Relaxed structures from a DFT study of a vacancy of As next to interstitial H in GaAs (F-43m)

They can include metastable forms, forms that only their symmetry keeps from distorting, and reference structures, such as a clean host or a free molecule. Many lattices were held, and may come from another functional. Learned potentials proposed many of the starting structures, and made any amorphous part.

A supercell with the defect (107 As, 108 Ga and 1 H atoms, charge -1, net moment 1 μB), relaxed in HSE06:
216
Lattice="0 0 -17.0037 17.0042 0 0 0 -17.0043 0" pbc="T T T"
Ga 2.856 -14.175 -16.986
Ga 8.493 -14.183 -16.987
Ga 14.154 -14.176 -16.989
Ga 0.004 -11.342 -16.997
Ga 5.675 -11.347 -16.979
Ga 11.316 -11.347 -16.976
Ga 8.491 -8.531 -16.968
Ga 14.165 -8.508 -16.997
Ga 8.496 -2.826 -16.998
Ga 5.672 0.001 -16.996
Ga 11.324 -0.002 -16.996
As 1.393 -15.589 -15.611
As 7.079 -15.594 -15.562
As 12.731 -15.591 -15.565
As 4.28 -12.773 -15.551
As 9.902 -12.775 -15.552
As 15.579 -12.755 -15.584
As 1.424 -9.928 -15.581
As 12.744 -9.925 -15.576
As 4.263 -7.101 -15.589
As 9.91 -7.092 -15.578
As 15.587 -7.091 -15.586
As 1.422 -4.262 -15.6
As 12.746 -4.26 -15.595
As 7.08 -4.249 -15.584
As 4.242 -1.425 -15.597
As 9.908 -1.413 -15.571
As 15.589 -1.425 -15.612
As 7.104 -9.988 -15.518
Ga 17.001 -14.172 -14.17
Ga 2.848 -11.345 -14.162
Ga 14.158 -11.347 -14.159
Ga 0 -8.514 -14.168
Ga 5.676 -8.525 -14.162
Ga 11.312 -8.525 -14.158
Ga 2.837 -5.685 -14.178
Ga 8.497 -5.667 -14.163
Ga 14.156 -5.684 -14.172
Ga 16.992 -2.852 -14.186
Ga 5.661 -2.831 -14.163
Ga 11.337 -2.839 -14.173
Ga 2.79 -0.017 -14.206
Ga 14.183 -0.006 -14.186
Ga 5.693 -14.185 -14.09
Ga 11.296 -14.193 -14.117
Ga 8.497 -0.001 -14.132
Ga 8.468 -11.476 -14.032
As 4.178 -15.613 -12.799
As 15.584 -15.589 -12.755
As 1.412 -12.752 -12.754
As 1.427 -7.106 -12.753
As 12.734 -7.098 -12.75
As 4.241 -4.265 -12.761
As 15.587 -4.276 -12.761
As 9.911 -4.242 -12.752
As 1.391 -1.435 -12.77
As 12.79 -1.44 -12.777
As 9.881 -15.604 -12.671
As 12.744 -12.766 -12.738
As 9.9 -9.952 -12.731
As 4.279 -9.95 -12.737
As 15.577 -9.923 -12.75
As 7.086 -7.092 -12.749
As 7.049 -1.404 -12.736
As 7.158 -12.989 -12.512
Ga 2.791 -2.871 -11.354
Ga 5.55 -0.015 -11.356
Ga 11.367 -0.038 -11.372
Ga 2.827 -14.179 -11.343
Ga 14.166 -14.181 -11.323
Ga 5.693 -11.409 -11.332
Ga 11.316 -11.367 -11.315
Ga 0 -11.336 -11.335
Ga 2.854 -8.522 -11.334
Ga 8.493 -8.518 -11.32
Ga 14.152 -8.515 -11.33
Ga 5.672 -5.665 -11.336
Ga 11.326 -5.665 -11.336
Ga 16.997 -5.698 -11.34
Ga 14.183 -2.85 -11.34
Ga 8.499 -2.807 -11.338
Ga 16.999 -0.007 -11.341
Ga 8.508 -14.597 -10.792
H 6.279 -16.022 -10.374
As 1.405 -15.592 -9.924
As 12.741 -15.586 -9.914
As 4.248 -12.779 -9.914
As 9.928 -12.773 -9.861
As 15.588 -12.751 -9.917
As 1.419 -9.919 -9.917
As 7.085 -9.945 -9.91
As 12.74 -9.931 -9.907
As 4.259 -7.088 -9.919
As 9.914 -7.085 -9.918
As 15.571 -7.096 -9.916
As 1.393 -4.276 -9.921
As 7.082 -4.233 -9.927
As 12.744 -4.243 -9.924
As 4.182 -1.46 -9.947
As 9.919 -1.38 -9.939
As 15.585 -1.42 -9.92
Ga 8.556 -16.556 -8.895
Ga 5.803 -14.22 -8.623
Ga 14.167 -16.996 -8.508
Ga 0 -14.171 -8.502
Ga 2.838 -11.35 -8.506
Ga 8.519 -11.335 -8.469
Ga 14.193 -11.318 -8.494
Ga 0.014 -8.489 -8.502
Ga 5.678 -8.512 -8.504
Ga 11.336 -8.494 -8.495
Ga 2.857 -5.651 -8.506
Ga 8.495 -5.655 -8.511
Ga 14.163 -5.659 -8.506
Ga 0.001 -2.833 -8.502
Ga 5.692 -2.762 -8.524
Ga 11.32 -2.808 -8.519
Ga 2.835 -0.001 -8.512
Ga 11.389 -14.124 -8.447
As 7.155 -1.192 -7.313
As 4.285 -15.564 -7.152
As 15.588 -15.587 -7.082
As 9.942 -15.546 -7.092
As 1.415 -12.752 -7.084
As 7.087 -12.744 -7.079
As 4.253 -9.924 -7.087
As 9.928 -9.901 -7.065
As 15.604 -9.898 -7.077
As 1.436 -7.069 -7.087
As 7.086 -7.08 -7.087
As 12.747 -7.069 -7.081
As 4.281 -4.215 -7.105
As 9.907 -4.224 -7.103
As 15.585 -4.248 -7.085
As 1.417 -1.414 -7.086
As 12.75 -1.409 -7.092
As 12.805 -12.72 -7.049
Ga 8.475 -2.704 -5.802
Ga 5.696 -16.987 -5.749
Ga 11.33 -16.989 -5.684
Ga 2.859 -14.176 -5.701
Ga 8.519 -14.147 -5.673
Ga 0.008 -11.331 -5.66
Ga 5.676 -11.332 -5.662
Ga 11.346 -11.323 -5.653
Ga 2.846 -8.499 -5.671
Ga 8.502 -8.49 -5.66
Ga 14.169 -8.49 -5.664
Ga 0.007 -5.662 -5.672
Ga 5.676 -5.645 -5.678
Ga 11.32 -5.646 -5.673
Ga 2.85 -2.824 -5.678
Ga 14.165 -2.827 -5.674
Ga 0.003 0.001 -5.667
Ga 14.193 -14.166 -5.646
As 1.431 -15.581 -4.263
As 7.087 -15.579 -4.276
As 12.749 -15.579 -4.253
As 4.254 -12.757 -4.256
As 4.266 -7.075 -4.257
As 15.592 -7.079 -4.25
As 1.428 -4.243 -4.26
As 7.105 -4.184 -4.319
As 12.747 -4.242 -4.253
As 4.284 -1.395 -4.291
As 9.904 -1.399 -4.279
As 15.583 -1.414 -4.252
As 9.926 -12.739 -4.239
As 15.603 -12.746 -4.229
As 1.43 -9.914 -4.246
As 7.088 -9.908 -4.239
As 12.758 -9.906 -4.235
As 9.916 -7.069 -4.246
Ga 2.858 -17 -2.857
Ga 8.491 -5.632 -2.859
Ga 5.677 -2.821 -2.86
Ga 11.315 -2.825 -2.851
Ga 8.494 -16.992 -2.848
Ga 14.158 -17.001 -2.839
Ga 0.018 -14.171 -2.823
Ga 5.679 -14.173 -2.842
Ga 11.333 -14.167 -2.827
Ga 2.845 -11.341 -2.831
Ga 8.501 -11.333 -2.823
Ga 14.167 -11.336 -2.818
Ga 0.003 -8.502 -2.833
Ga 5.673 -8.493 -2.823
Ga 11.328 -8.495 -2.823
Ga 2.839 -5.668 -2.841
Ga 14.167 -5.664 -2.838
Ga 0.004 -2.833 -2.843
As 4.261 -15.587 -1.418
As 9.913 -15.587 -1.415
As 15.573 -15.585 -1.423
As 1.435 -12.756 -1.401
As 7.086 -12.757 -1.41
As 12.742 -12.752 -1.4
As 4.265 -9.927 -1.408
As 9.915 -9.92 -1.4
As 15.591 -9.919 -1.41
As 1.422 -7.087 -1.419
As 7.098 -7.08 -1.411
As 12.753 -7.083 -1.414
As 15.588 -4.251 -1.423
As 4.265 -4.249 -1.436
As 9.91 -4.241 -1.418
As 1.432 -1.415 -1.44
As 7.085 -1.412 -1.422
As 12.735 -1.415 -1.424
Ga 2.838 -8.511 0
Ga 5.67 -5.668 -0.002
Ga 11.323 -5.674 -0.003
Ga 17.002 -5.674 -0.005
Ga 2.839 -2.841 -0.017
Ga 14.158 -2.838 -0.013
Ga 17.001 -0.005 -0.029
